Relaxed structures from a DFT study of the aqueous equilibrium [Zn(C2H3O2)(H2O)5]⁺ ⇌ [Zn(C2H3O2)(OH)(H2O)3] + H2O + H⁺; ligand, in any protonation state: acetate

They can include metastable forms and fragments. Learned potentials proposed many of the starting structures.

A dissolved species (2 C, 13 H, 7 O and 1 Zn atoms, charge +1, singlet), relaxed in B3LYP-D4 in a continuum of water:
23
pbc="F F F"
Zn 0.021 -0.847 0.133
O -0.478 1.089 -0.301
C 0.294 2.104 -0.398
C -0.374 3.429 -0.692
O 1.544 2.05 -0.263
H 0.359 4.243 -0.764
H -0.937 3.352 -1.635
H -1.101 3.654 0.104
O -0.059 -0.604 2.283
O 0.141 -1.333 -1.967
O 2.103 -0.452 0.176
O 0.347 -2.944 0.455
O -2.073 -1.31 0.245
H 0.5 0.119 2.612
H -0.952 -0.403 2.609
H -0.32 -2.149 -2.224
H -0.236 -0.639 -2.531
H 2.06 0.548 0.046
H 2.511 -0.601 1.043
H 0.456 -3.172 1.392
H 1.144 -3.285 0.016
H -2.314 -2.178 -0.117
H -2.636 -0.671 -0.223

A dissolved species (2 C, 11 H, 6 O and 1 Zn atoms, charge +1, singlet), relaxed in B3LYP-D4 in a continuum of water:
20
pbc="F F F"
Zn 0.182 0.431 0.415
O -0.828 -1.442 0.119
C -0.458 -1.465 -1.098
C -0.882 -2.595 -1.995
O 0.248 -0.509 -1.547
H -0.896 -3.544 -1.44
H -1.911 -2.392 -2.337
H -0.23 -2.672 -2.874
O 1.921 -0.614 1.103
O 1.443 2.057 -0.032
O -0.268 0.9 2.411
O -1.594 1.529 -0.096
H 0.499 0.981 3.003
H 1.364 2.377 -0.946
H -1.888 1.355 -1.006
H 1.732 -1.37 1.683
H 2.554 -0.065 1.595
H -0.797 1.703 2.555
H 1.308 2.84 0.528
H -1.5 2.495 -0.041

A dissolved species (2 C, 9 H, 5 O and 1 Zn atoms, charge +1, singlet), relaxed in B3LYP-D4 in a continuum of water:
17
pbc="F F F"
Zn -0.245 0.521 -0.489
O -0.45 -1.302 0.72
C 0.612 -0.949 1.313
C 1.232 -1.799 2.383
O 1.174 0.146 0.957
H 1.999 -2.433 1.908
H 0.484 -2.45 2.85
H 1.73 -1.173 3.136
O -2.132 1.205 -0.124
O -0.056 -0.444 -2.28
O 0.425 2.38 -1.088
H -0.354 0.034 -3.072
H -2.497 1.85 -0.753
H -0.014 2.768 -1.864
H 1.378 2.445 -1.265
H -2.817 0.525 -0.006
H -0.471 -1.323 -2.325

A dissolved species (2 C, 13 H, 7 O and 1 Zn atoms, charge +1, singlet), relaxed in B3LYP-D4 in a continuum of water:
23
pbc="F F F"
Zn -0.226 0.383 0.666
O -0.141 -0.641 -1.103
C 0.886 -1.149 -1.671
C 0.639 -1.891 -2.966
O 2.056 -1.061 -1.214
H 0.193 -1.201 -3.7
H 1.567 -2.311 -3.374
H -0.09 -2.698 -2.793
O -0.543 1.584 2.421
O 1.872 0.345 0.963
O -0.313 -1.417 1.855
O -2.367 0.27 0.555
O -0.129 2.283 -0.357
H -0.621 1.054 3.231
H 0.17 2.218 2.6
H 2.117 -0.18 0.136
H 2.285 1.217 0.865
H -1.166 -1.574 2.292
H 0.351 -1.465 2.562
H -2.831 1.079 0.825
H -2.699 0.068 -0.335
H -0.845 2.901 -0.137
H -0.163 2.187 -1.322

A dissolved species (2 C, 9 H, 5 O and 1 Zn atoms, charge +1, singlet), relaxed in B3LYP-D4 in a continuum of water:
17
pbc="F F F"
Zn 0.718 0.109 0.195
O -1.209 0.802 0.429
C -1.705 -0.168 -0.244
C -3.191 -0.259 -0.435
O -0.919 -1.041 -0.713
H -3.637 -0.617 0.508
H -3.446 -0.961 -1.238
H -3.61 0.736 -0.643
O 1.697 0.5 -1.554
O 1.514 -1.457 1.23
O 1.657 1.533 1.361
H 2.44 -1.367 1.512
H 2.649 0.683 -1.489
H 1.37 2.448 1.203
H 2.628 1.553 1.333
H 1.447 -2.326 0.8
H 1.598 -0.168 -2.254

A dissolved species (2 C, 9 H, 5 O and 1 Zn atoms, charge +1, singlet), relaxed in B3LYP-D4 in a continuum of water:
17
pbc="F F F"
Zn -0.243 0.524 -0.492
O -0.437 -1.309 0.715
C 0.617 -0.942 1.312
C 1.242 -1.783 2.387
O 1.168 0.159 0.96
H 2.019 -2.409 1.917
H 0.499 -2.443 2.851
H 1.729 -1.151 3.142
O -2.134 1.186 -0.111
O -0.061 -0.436 -2.288
O 0.414 2.381 -1.107
H -0.342 0.056 -3.078
H -2.539 1.777 -0.768
H -0.016 2.75 -1.897
H 1.37 2.451 -1.27
H -2.793 0.495 0.073
H -0.493 -1.305 -2.345

A dissolved species with 12 outer waters (2 C, 37 H, 19 O and 1 Zn atoms, charge +1, singlet), relaxed in B3LYP-D4 in a continuum of water:
59
pbc="F F F"
Zn -0.483 -0.139 -0.09
O -1.037 1.911 -0.291
C -0.32 2.958 -0.307
C -0.997 4.297 -0.459
O 0.943 2.928 -0.185
H -0.893 4.848 0.49
H -0.489 4.886 -1.236
H -2.062 4.19 -0.699
O -0.211 0.097 2.035
O -0.96 -0.305 -2.137
O 1.574 0.356 -0.442
O 0.041 -2.204 0.063
O -2.57 -0.612 0.319
H 0.381 0.854 2.266
H -1.073 0.24 2.498
H -1.069 -1.205 -2.521
H -0.405 0.211 -2.773
H 1.514 1.349 -0.394
H 2.175 0.092 0.307
H 0.557 -2.369 0.891
H 0.601 -2.511 -0.704
H -2.769 -1.524 0.011
H -3.132 0.017 -0.199
O 3.155 -0.199 1.688
H 2.792 0.591 2.138
H 2.653 -0.954 2.07
O -3.67 1.568 -0.871
H -2.741 1.88 -0.738
H -3.789 1.535 -1.832
O 1.63 2.076 2.407
H 1.471 2.537 1.555
H 1.583 2.756 3.095
O -2.777 0.27 2.914
H -3.033 -0.398 3.567
H -2.921 -0.152 2.036
O 1.314 -2.139 2.455
H 1.216 -2.742 3.228
H 0.689 -1.391 2.585
O 2.423 5.237 -0.134
H 3.342 4.935 -0.178
H 1.886 4.409 -0.169
O 0.651 1.094 -3.828
H 1.44 0.531 -3.647
H 0.447 0.959 -4.765
O 1.326 -3.021 -2.147
H 1.8 -2.221 -2.472
H 0.486 -3.048 -2.651
O -1.33 -2.887 -3.031
H -1.863 -3.178 -2.256
H -1.858 -3.083 -3.819
O -2.409 -3.228 -0.524
H -2.743 -4.02 -0.076
H -1.498 -3.072 -0.175
O 2.541 -0.593 -2.78
H 2.301 -0.215 -1.895
H 3.503 -0.509 -2.858
O 1.13 -3.898 4.574
H 0.258 -4.317 4.655
H 1.277 -3.478 5.437

A dissolved species (2 C, 8 H, 5 O and 1 Zn atoms, singlet), relaxed in B3LYP-D4 in a continuum of water:
16
pbc="F F F"
Zn -0.386 0.791 -1.198
O 0.455 0.456 0.569
C 0.743 -0.696 1.062
C 1.368 -0.688 2.438
O 0.529 -1.782 0.472
H 2.259 -0.041 2.434
H 1.642 -1.7 2.76
H 0.652 -0.254 3.154
O -2.397 1.114 -0.783
O 0.118 2.148 -2.409
O -0.548 -1.17 -1.817
H 1.082 2.227 -2.455
H -0.005 -1.399 -2.589
H -2.629 2.029 -0.553
H -0.115 -1.602 -1.014
H -2.769 0.565 -0.072

A dissolved species (2 C, 6 H, 4 O and 1 Zn atoms, singlet), relaxed in B3LYP-D4 in a continuum of water:
13
pbc="F F F"
Zn -0.22 -1.037 0.916
O 0.261 1.002 0.741
C -0.352 1.044 -0.375
C -0.396 2.309 -1.179
O -0.899 -0.024 -0.805
H 0.511 2.343 -1.806
H -0.388 3.188 -0.521
H -1.273 2.324 -1.839
O -1.265 -1.873 2.22
O 1.515 -1.955 0.336
H 1.504 -2.927 0.339
H -0.851 -2.699 2.512
H 1.854 -1.694 -0.537

A dissolved species (2 C, 8 H, 5 O and 1 Zn atoms, singlet), relaxed in B3LYP-D4 in a continuum of water:
16
pbc="F F F"
Zn -1.027 -0.406 0.917
O 0.743 0.398 0.535
C 1.426 0.225 -0.54
C 2.739 0.968 -0.615
O 1.056 -0.503 -1.493
H 3.288 0.72 -1.531
H 3.35 0.726 0.268
H 2.539 2.052 -0.586
O -1.235 -1.539 -0.799
O -2.259 1.2 0.423
O -1.395 -1.142 2.614
H -2.301 -1.484 2.648
H -2.147 1.527 -0.486
H -0.359 -1.281 -1.227
H -3.213 1.038 0.524
H -1.205 -2.499 -0.652

A dissolved species (2 C, 10 H, 6 O and 1 Zn atoms, singlet), relaxed in B3LYP-D4 in a continuum of water:
19
pbc="F F F"
Zn 0.982 -0.506 0.618
O -0.564 0.768 0.47
C -1.322 0.855 -0.559
C -2.445 1.865 -0.476
O -1.179 0.159 -1.596
H -2.027 2.86 -0.259
H -3.025 1.9 -1.407
H -3.108 1.6 0.362
O -0.51 -2.084 1.231
O 2.288 1.082 -0.239
O 2.258 -0.836 1.996
O 0.875 -1.434 -1.258
H -0.101 -2.951 1.384
H -0.946 -1.866 2.071
H 1.97 1.428 -1.089
H 3.2 0.797 -0.408
H 1.951 -1.551 2.571
H 1.616 -1.194 -1.836
H 0.087 -0.893 -1.575

A dissolved species with 12 outer waters (2 C, 34 H, 18 O and 1 Zn atoms, singlet), relaxed in B3LYP-D4 in a continuum of water:
55
pbc="F F F"
Zn 0.024 0.028 0.041
O -1.388 1.47 -0.005
C -2.433 1.49 -0.755
C -3.482 2.522 -0.401
O -2.613 0.703 -1.706
H -3.011 3.486 -0.163
H -4.211 2.643 -1.211
H -4.01 2.181 0.506
O -1.469 -1.436 0.593
O 1.389 1.441 -0.896
O 1.02 -0.081 1.752
O 0.802 -1.4 -1.228
H -1.006 -2.236 0.963
H -1.997 -1.058 1.345
H 1.558 2.239 -0.326
H 2.252 0.982 -1.025
H 0.558 -0.702 2.334
H 1.714 -1.181 -1.512
H 0.28 -1.657 -2.044
O 3.389 -0.36 -1.292
H 3.568 -0.665 -0.365
H 4.235 -0.365 -1.763
O -1.699 2.222 2.61
H -0.77 2.267 2.927
H -1.596 2.087 1.638
O -1.269 0.48 -4.097
H -0.468 1.041 -3.969
H -1.774 0.607 -3.263
O -2.793 -2.584 -1.549
H -2.897 -3.519 -1.317
H -2.383 -2.168 -0.754
O 1.064 2.203 2.967
H 1.627 2.164 3.754
H 1.094 1.278 2.54
O -0.227 -3.631 1.535
H 0.744 -3.658 1.333
H -0.286 -3.686 2.501
O 3.318 -1.169 1.269
H 2.438 -0.712 1.511
H 3.949 -0.953 1.971
O -2.801 -0.293 2.667
H -2.391 0.604 2.768
H -2.62 -0.751 3.502
O 1.694 3.574 0.716
H 1.541 3.163 1.605
H 2.593 3.933 0.749
O 2.42 -3.713 0.886
H 2.92 -4.338 1.432
H 2.824 -2.827 1.067
O -0.697 -2.093 -3.302
H -0.893 -1.202 -3.685
H -1.495 -2.318 -2.767
O 0.887 2.124 -3.525
H 1.065 1.906 -2.578
H 1.713 1.916 -3.987

A dissolved species with 12 outer waters (2 C, 32 H, 17 O and 1 Zn atoms, singlet), relaxed in B3LYP-D4 in a continuum of water:
52
pbc="F F F"
Zn 0.258 1.052 0.12
O 1.959 2.046 -0.229
C 2.848 1.694 -1.076
C 4.005 2.637 -1.3
O 2.789 0.626 -1.746
H 3.783 3.232 -2.203
H 4.93 2.076 -1.489
H 4.135 3.325 -0.454
O 0.733 -0.739 -0.783
O -1.105 1.998 -1.004
O -0.207 0.828 1.963
H -0.952 0.191 1.995
H -1.068 1.759 -1.968
H 1.564 -0.433 -1.243
H -2.055 1.855 -0.708
H 1.005 -1.411 -0.089
O -3.646 1.434 2.533
H -2.897 2.031 2.772
H -3.241 0.542 2.509
O -2.384 -1.033 1.921
H -2.708 -1.131 0.998
H -1.914 -1.877 2.12
O -0.941 -3.363 2.266
H -0.756 -3.618 3.182
H -0.068 -3.08 1.895
O -1.368 2.964 2.966
H -0.852 2.175 2.608
H -1.096 3.051 3.891
O -1.363 -1.327 -2.499
H -1.362 -0.479 -2.995
H -0.589 -1.229 -1.9
O 1.869 -0.424 2.989
H 1.06 0.086 2.666
H 1.673 -0.671 3.904
O -3.349 -1.158 -0.691
H -2.652 -1.264 -1.396
H -4.063 -1.771 -0.921
O -0.958 1.217 -3.577
H -0.016 1.147 -3.888
H -1.435 1.713 -4.259
O 1.648 0.955 -4.261
H 2.111 0.801 -3.406
H 1.809 0.152 -4.781
O 1.378 -2.39 1.188
H 2.137 -3.001 1.036
H 1.663 -1.744 1.887
O -3.606 1.549 -0.248
H -3.641 0.584 -0.446
H -3.662 1.591 0.737
O 3.493 -4.107 0.748
H 3.237 -5.041 0.81
H 3.864 -4.017 -0.144

A dissolved species with 12 outer waters (2 C, 36 H, 19 O and 1 Zn atoms, singlet), relaxed in B3LYP-D4 in a continuum of water:
58
pbc="F F F"
Zn -0.653 0.215 -0.255
O -1.551 0.085 1.699
C -2.17 1.019 2.314
C -2.536 0.769 3.76
O -2.46 2.12 1.773
H -3.179 1.566 4.154
H -1.609 0.724 4.354
H -3.036 -0.205 3.86
O -2.559 1.249 -0.782
O -1.597 -1.644 -0.9
O 1 -0.834 0.144
O -0.033 0.669 -2.296
O 0.048 2.175 0.436
H -2.677 1.763 0.055
H -2.419 1.903 -1.503
H -1.249 -2.364 -0.322
H -2.578 -1.606 -0.801
H 1.561 -0.412 0.808
H -0.034 -0.185 -2.797
H 0.906 0.987 -2.292
H 0.289 2.841 -0.266
H -0.727 2.537 0.908
O -0.553 -1.98 3.167
H -0.316 -2.618 2.462
H -0.985 -1.245 2.663
O 0.746 3.857 -1.555
H 1.424 3.228 -1.892
H -0.038 3.699 -2.12
O -4.232 -0.941 -0.803
H -4.662 -1.01 0.062
H -3.803 -0.054 -0.806
O 1.68 -0.528 3.814
H 0.899 -1.096 3.582
H 2.442 -1.126 3.782
O 1.807 -4.671 -0.87
H 1.393 -5.164 -1.593
H 2.045 -3.794 -1.262
O -0.006 -3.185 0.718
H 0.538 -3.847 0.241
H 0.472 -2.31 0.562
O -1.561 2.814 -2.848
H -1.935 2.94 -3.733
H -1.008 1.995 -2.892
O 3.873 1.035 -0.002
H 4.666 1.579 0.12
H 3.31 1.213 0.798
O -0.097 -1.88 -3.273
H 0.774 -2.055 -2.846
H -0.739 -1.992 -2.541
O 2.212 1.572 2.081
H 1.393 1.792 1.583
H 1.977 0.827 2.685
O 2.451 1.747 -2.192
H 3.004 1.489 -1.405
H 3.034 1.685 -2.963
O 2.208 -2.111 -1.756
H 1.814 -1.544 -1.006
H 3.04 -1.691 -2.016
